Relaxed structures from a DFT study of the step SiH2Cl2(g) → SiH2Cl* + Cl* (at the two atoms of one dimer (bare Si and bare Si)) on otherwise H-covered Si(001)-2×1

They can include metastable forms, forms that only their symmetry keeps from distorting, and reference structures, such as a clean host or a free molecule. Many lattices were held, and may come from another functional. Learned potentials proposed many of the starting structures, and made any amorphous part.

A slab (2 Cl, 48 H and 113 Si atoms), relaxed in r2SCAN+rVV10 with the first 64 atoms held:
163
Lattice="15.3748 0 0 0 15.3748 0 0 0 22" pbc="T T F"
H 1.922 0.789 4.75
H 5.766 0.789 4.75
H 9.609 0.789 4.75
H 13.453 0.789 4.75
H 1.922 3.055 4.75
H 5.766 3.055 4.75
H 9.609 3.055 4.75
H 13.453 3.055 4.75
H 1.922 4.633 4.75
H 5.766 4.633 4.75
H 9.609 4.633 4.75
H 13.453 4.633 4.75
H 1.922 6.899 4.75
H 5.766 6.899 4.75
H 9.609 6.899 4.75
H 13.453 6.899 4.75
H 1.922 8.476 4.75
H 5.766 8.476 4.75
H 9.609 8.476 4.75
H 13.453 8.476 4.75
H 1.922 10.742 4.75
H 5.766 10.742 4.75
H 9.609 10.742 4.75
H 13.453 10.742 4.75
H 1.922 12.32 4.75
H 5.766 12.32 4.75
H 9.609 12.32 4.75
H 13.453 12.32 4.75
H 1.922 14.586 4.75
H 5.766 14.586 4.75
H 9.609 14.586 4.75
H 13.453 14.586 4.75
Si 1.922 1.922 5.718
Si 5.766 1.922 5.718
Si 9.609 1.922 5.718
Si 13.453 1.922 5.718
Si 1.922 5.766 5.718
Si 5.766 5.766 5.718
Si 9.609 5.766 5.718
Si 13.453 5.766 5.718
Si 1.922 9.609 5.718
Si 5.766 9.609 5.718
Si 9.609 9.609 5.718
Si 13.453 9.609 5.718
Si 1.922 13.453 5.718
Si 5.766 13.453 5.718
Si 9.609 13.453 5.718
Si 13.453 13.453 5.718
Si 0 1.922 7.077
Si 3.844 1.922 7.077
Si 7.687 1.922 7.077
Si 11.531 1.922 7.077
Si 0 5.766 7.077
Si 3.844 5.766 7.077
Si 7.687 5.766 7.077
Si 11.531 5.766 7.077
Si 0 9.609 7.077
Si 3.844 9.609 7.077
Si 7.687 9.609 7.077
Si 11.531 9.609 7.077
Si 0 13.453 7.077
Si 3.844 13.453 7.077
Si 7.687 13.453 7.077
Si 11.531 13.453 7.077
Si 3.877 0 8.434
Si 7.653 0 8.433
Si 11.564 0 8.434
Si 15.343 0 8.433
Si 3.874 3.843 8.432
Si 7.653 3.843 8.431
Si 11.565 3.843 8.433
Si 15.342 3.844 8.433
Si 3.876 7.688 8.434
Si 7.656 7.688 8.434
Si 11.566 7.688 8.433
Si 15.343 7.688 8.434
Si 3.875 11.531 8.433
Si 7.654 11.53 8.434
Si 11.564 11.53 8.434
Si 15.342 11.531 8.434
Si 1.922 0 9.707
Si 9.607 0 9.705
Si 1.921 3.844 9.708
Si 9.608 3.84 9.701
Si 1.923 7.687 9.708
Si 9.612 7.69 9.707
Si 1.922 11.531 9.708
Si 9.608 11.53 9.708
Si 5.766 -0.001 9.876
Si 13.454 0 9.873
Si 5.763 3.84 9.871
Si 13.454 3.843 9.874
Si 5.766 7.688 9.874
Si 13.454 7.688 9.876
Si 5.764 11.533 9.873
Si 13.453 11.531 9.876
Si 1.922 1.922 11.021
Si 9.608 1.921 11.02
Si 1.922 5.766 11.022
Si 9.612 5.763 11.012
Si 1.924 9.609 11.022
Si 9.616 9.609 11.028
Si 1.922 13.453 11.021
Si 9.606 13.454 11.018
Si 5.765 1.922 11.277
Si 13.455 1.922 11.275
Si 5.758 5.762 11.268
Si 13.458 5.766 11.275
Si 5.762 9.613 11.273
Si 13.457 9.609 11.28
Si 5.766 13.452 11.278
Si 13.455 13.454 11.274
Si 0.11 1.922 12.514
Si 3.733 1.922 12.514
Si 7.798 1.923 12.515
Si 11.422 1.921 12.51
Si 7.792 5.748 12.495
Si 0.112 5.767 12.518
Si 3.734 5.765 12.516
Si 11.422 5.76 12.504
Si 0.114 9.609 12.517
Si 3.735 9.611 12.517
Si 7.792 9.626 12.51
Si 11.429 9.618 12.526
Si 7.799 13.449 12.518
Si 0.11 13.453 12.515
Si 3.733 13.453 12.514
Si 11.42 13.456 12.503
Si 0.718 0 13.732
Si 3.126 0 13.732
Si 8.407 0 13.732
Si 10.814 -0.001 13.728
Si 0.719 3.843 13.734
Si 3.126 3.843 13.734
Si 8.408 3.844 13.736
Si 10.815 3.841 13.73
Si 0.726 7.688 13.735
Si 3.133 7.687 13.735
Si 8.401 7.682 13.685
Si 10.811 7.683 13.724
Si 0.719 11.532 13.735
Si 3.126 11.532 13.735
Si 8.413 11.533 13.747
Si 10.822 11.546 13.74
H 0.184 0 15.125
H 3.661 0.001 15.125
H 7.874 0.001 15.126
H 0.183 3.843 15.127
H 3.662 3.843 15.127
H 11.356 3.837 15.12
H 7.869 3.853 15.127
H 0.2 7.688 15.131
H 3.667 7.687 15.127
H 0.182 11.531 15.127
H 3.662 11.533 15.127
H 7.872 11.529 15.136
H 11.373 11.584 15.122
H 11.352 15.372 15.12
Cl 7.634 7.646 15.622
Si 11.546 7.526 15.931
H 13.026 7.444 15.995
H 10.967 6.328 16.585
Cl 10.962 9.181 17.013

A slab (2 Cl, 48 H and 113 Si atoms), relaxed in rev-vdW-DF2 with the first 64 atoms held:
163
Lattice="15.3748 0 0 0 15.3748 0 0 0 22" pbc="T T F"
H 1.922 0.789 4.75
H 5.766 0.789 4.75
H 9.609 0.789 4.75
H 13.453 0.789 4.75
H 1.922 3.055 4.75
H 5.766 3.055 4.75
H 9.609 3.055 4.75
H 13.453 3.055 4.75
H 1.922 4.633 4.75
H 5.766 4.633 4.75
H 9.609 4.633 4.75
H 13.453 4.633 4.75
H 1.922 6.899 4.75
H 5.766 6.899 4.75
H 9.609 6.899 4.75
H 13.453 6.899 4.75
H 1.922 8.476 4.75
H 5.766 8.476 4.75
H 9.609 8.476 4.75
H 13.453 8.476 4.75
H 1.922 10.742 4.75
H 5.766 10.742 4.75
H 9.609 10.742 4.75
H 13.453 10.742 4.75
H 1.922 12.32 4.75
H 5.766 12.32 4.75
H 9.609 12.32 4.75
H 13.453 12.32 4.75
H 1.922 14.586 4.75
H 5.766 14.586 4.75
H 9.609 14.586 4.75
H 13.453 14.586 4.75
Si 1.922 1.922 5.718
Si 5.766 1.922 5.718
Si 9.609 1.922 5.718
Si 13.453 1.922 5.718
Si 1.922 5.766 5.718
Si 5.766 5.766 5.718
Si 9.609 5.766 5.718
Si 13.453 5.766 5.718
Si 1.922 9.609 5.718
Si 5.766 9.609 5.718
Si 9.609 9.609 5.718
Si 13.453 9.609 5.718
Si 1.922 13.453 5.718
Si 5.766 13.453 5.718
Si 9.609 13.453 5.718
Si 13.453 13.453 5.718
Si 0 1.922 7.077
Si 3.844 1.922 7.077
Si 7.687 1.922 7.077
Si 11.531 1.922 7.077
Si 0 5.766 7.077
Si 3.844 5.766 7.077
Si 7.687 5.766 7.077
Si 11.531 5.766 7.077
Si 0 9.609 7.077
Si 3.844 9.609 7.077
Si 7.687 9.609 7.077
Si 11.531 9.609 7.077
Si 0 13.453 7.077
Si 3.844 13.453 7.077
Si 7.687 13.453 7.077
Si 11.531 13.453 7.077
Si 3.877 0 8.445
Si 7.653 0.001 8.443
Si 11.563 0 8.444
Si 15.343 0 8.444
Si 3.874 3.843 8.443
Si 7.652 3.843 8.442
Si 11.565 3.843 8.443
Si 15.343 3.844 8.444
Si 3.876 7.688 8.444
Si 7.656 7.688 8.445
Si 11.566 7.688 8.444
Si 15.343 7.688 8.445
Si 3.874 11.532 8.443
Si 7.654 11.53 8.444
Si 11.564 11.53 8.445
Si 15.342 11.531 8.445
Si 1.922 0 9.728
Si 9.607 0 9.726
Si 1.921 3.844 9.729
Si 9.608 3.839 9.721
Si 1.923 7.688 9.73
Si 9.612 7.691 9.729
Si 1.921 11.531 9.729
Si 9.609 11.53 9.729
Si 5.766 0 9.895
Si 13.454 0 9.891
Si 5.762 3.84 9.889
Si 13.454 3.844 9.893
Si 5.766 7.689 9.893
Si 13.455 7.689 9.895
Si 5.763 11.535 9.891
Si 13.453 11.53 9.895
Si 9.611 5.762 11.042
Si 9.605 13.454 11.049
Si 1.922 1.922 11.053
Si 9.608 1.921 11.052
Si 1.923 5.766 11.056
Si 1.924 9.609 11.055
Si 9.618 9.609 11.061
Si 1.921 13.453 11.054
Si 5.765 1.922 11.304
Si 13.455 1.922 11.301
Si 5.756 5.762 11.294
Si 13.46 5.766 11.302
Si 5.76 9.614 11.299
Si 13.458 9.608 11.308
Si 5.766 13.452 11.306
Si 13.455 13.454 11.3
Si 11.425 1.921 12.549
Si 7.788 5.746 12.533
Si 11.425 5.759 12.541
Si 7.789 9.629 12.548
Si 11.423 13.456 12.542
Si 0.108 1.922 12.554
Si 3.736 1.922 12.555
Si 7.795 1.923 12.555
Si 0.11 5.767 12.559
Si 3.736 5.765 12.557
Si 0.112 9.609 12.559
Si 3.737 9.611 12.558
Si 11.433 9.619 12.568
Si 7.796 13.45 12.558
Si 0.107 13.453 12.555
Si 3.736 13.453 12.555
Si 8.396 7.682 13.729
Si 0.713 0 13.785
Si 3.13 0 13.785
Si 8.402 0 13.785
Si 10.819 -0.001 13.78
Si 0.714 3.843 13.787
Si 3.131 3.843 13.788
Si 8.403 3.843 13.79
Si 10.819 3.841 13.782
Si 0.724 7.688 13.789
Si 3.14 7.688 13.79
Si 10.814 7.682 13.774
Si 0.714 11.533 13.788
Si 3.131 11.533 13.788
Si 8.41 11.535 13.8
Si 10.827 11.547 13.793
H 0.166 0 15.187
H 3.677 0.001 15.188
H 7.858 0.001 15.188
H 0.166 3.842 15.189
H 3.678 3.843 15.19
H 11.371 3.838 15.182
H 7.853 3.854 15.19
H 0.183 7.689 15.193
H 3.687 7.687 15.191
H 0.165 11.532 15.19
H 3.679 11.534 15.19
H 7.856 11.53 15.198
H 11.39 11.587 15.184
H 11.369 15.371 15.181
Cl 7.609 7.647 15.678
H 13.062 7.424 16.038
Si 11.57 7.514 15.985
H 10.98 6.315 16.654
Cl 11 9.191 17.075

A slab (2 Cl, 48 H and 113 Si atoms), relaxed in PBEsol with the first 64 atoms held:
163
Lattice="15.3748 0 0 0 15.3748 0 0 0 22" pbc="T T F"
H 1.922 0.789 4.75
H 5.766 0.789 4.75
H 9.609 0.789 4.75
H 13.453 0.789 4.75
H 1.922 3.055 4.75
H 5.766 3.055 4.75
H 9.609 3.055 4.75
H 13.453 3.055 4.75
H 1.922 4.633 4.75
H 5.766 4.633 4.75
H 9.609 4.633 4.75
H 13.453 4.633 4.75
H 1.922 6.899 4.75
H 5.766 6.899 4.75
H 9.609 6.899 4.75
H 13.453 6.899 4.75
H 1.922 8.476 4.75
H 5.766 8.476 4.75
H 9.609 8.476 4.75
H 13.453 8.476 4.75
H 1.922 10.742 4.75
H 5.766 10.742 4.75
H 9.609 10.742 4.75
H 13.453 10.742 4.75
H 1.922 12.32 4.75
H 5.766 12.32 4.75
H 9.609 12.32 4.75
H 13.453 12.32 4.75
H 1.922 14.586 4.75
H 5.766 14.586 4.75
H 9.609 14.586 4.75
H 13.453 14.586 4.75
Si 1.922 1.922 5.718
Si 5.766 1.922 5.718
Si 9.609 1.922 5.718
Si 13.453 1.922 5.718
Si 1.922 5.766 5.718
Si 5.766 5.766 5.718
Si 9.609 5.766 5.718
Si 13.453 5.766 5.718
Si 1.922 9.609 5.718
Si 5.766 9.609 5.718
Si 9.609 9.609 5.718
Si 13.453 9.609 5.718
Si 1.922 13.453 5.718
Si 5.766 13.453 5.718
Si 9.609 13.453 5.718
Si 13.453 13.453 5.718
Si 0 1.922 7.077
Si 3.844 1.922 7.077
Si 7.687 1.922 7.077
Si 11.531 1.922 7.077
Si 0 5.766 7.077
Si 3.844 5.766 7.077
Si 7.687 5.766 7.077
Si 11.531 5.766 7.077
Si 0 9.609 7.077
Si 3.844 9.609 7.077
Si 7.687 9.609 7.077
Si 11.531 9.609 7.077
Si 0 13.453 7.077
Si 3.844 13.453 7.077
Si 7.687 13.453 7.077
Si 11.531 13.453 7.077
Si 3.879 0 8.434
Si 7.651 0 8.432
Si 11.566 0 8.433
Si 15.34 0 8.432
Si 3.876 3.843 8.431
Si 7.651 3.844 8.432
Si 11.566 3.844 8.433
Si 15.34 3.844 8.433
Si 3.878 7.688 8.433
Si 7.653 7.688 8.434
Si 11.568 7.688 8.433
Si 15.341 7.688 8.433
Si 3.877 11.531 8.432
Si 7.652 11.53 8.433
Si 11.565 11.53 8.434
Si 15.339 11.531 8.433
Si 1.922 0 9.705
Si 9.608 0.001 9.703
Si 1.921 3.844 9.705
Si 9.608 3.841 9.702
Si 1.922 7.688 9.706
Si 9.612 7.69 9.705
Si 1.921 11.531 9.705
Si 9.608 11.529 9.707
Si 5.766 0 9.876
Si 13.454 0 9.874
Si 5.763 3.841 9.871
Si 13.453 3.844 9.875
Si 5.766 7.689 9.875
Si 13.454 7.688 9.876
Si 5.763 11.533 9.873
Si 13.453 11.531 9.876
Si 1.922 1.922 11.02
Si 9.609 1.922 11.02
Si 1.922 5.766 11.021
Si 9.612 5.765 11.014
Si 1.923 9.609 11.021
Si 9.616 9.607 11.029
Si 1.922 13.453 11.021
Si 9.606 13.454 11.018
Si 5.765 1.922 11.275
Si 13.454 1.922 11.274
Si 5.757 5.762 11.267
Si 13.458 5.766 11.274
Si 5.761 9.613 11.272
Si 13.457 9.609 11.278
Si 5.766 13.452 11.276
Si 13.454 13.454 11.273
Si 0.11 1.922 12.511
Si 3.734 1.922 12.511
Si 7.796 1.922 12.512
Si 11.423 1.921 12.509
Si 7.79 5.749 12.495
Si 0.111 5.766 12.514
Si 3.734 5.765 12.513
Si 11.424 5.762 12.504
Si 0.112 9.609 12.514
Si 3.734 9.61 12.514
Si 7.79 9.626 12.509
Si 11.43 9.619 12.523
Si 0.109 13.453 12.512
Si 3.735 13.453 12.511
Si 7.797 13.451 12.513
Si 11.421 13.456 12.502
Si 0.722 0 13.725
Si 3.122 0 13.725
Si 8.41 0 13.725
Si 10.81 -0.001 13.722
Si 0.723 3.843 13.726
Si 3.123 3.843 13.726
Si 8.411 3.843 13.728
Si 10.81 3.842 13.724
Si 0.727 7.688 13.727
Si 3.127 7.688 13.728
Si 8.405 7.682 13.686
Si 10.81 7.687 13.723
Si 0.723 11.532 13.727
Si 3.122 11.532 13.727
Si 8.416 11.536 13.737
Si 10.816 11.545 13.734
H 0.188 0 15.134
H 3.656 0.001 15.134
H 7.878 0 15.133
H 0.188 3.842 15.134
H 3.657 3.844 15.134
H 11.346 3.841 15.132
H 7.873 3.852 15.134
H 0.192 7.687 15.136
H 3.662 7.687 15.136
H 0.187 11.531 15.135
H 3.657 11.533 15.135
H 7.875 11.532 15.141
H 11.361 11.572 15.135
H 11.346 15.372 15.129
Cl 7.654 7.647 15.633
Si 11.555 7.524 15.932
H 13.051 7.434 15.983
H 10.968 6.317 16.596
Cl 11 9.181 17.035
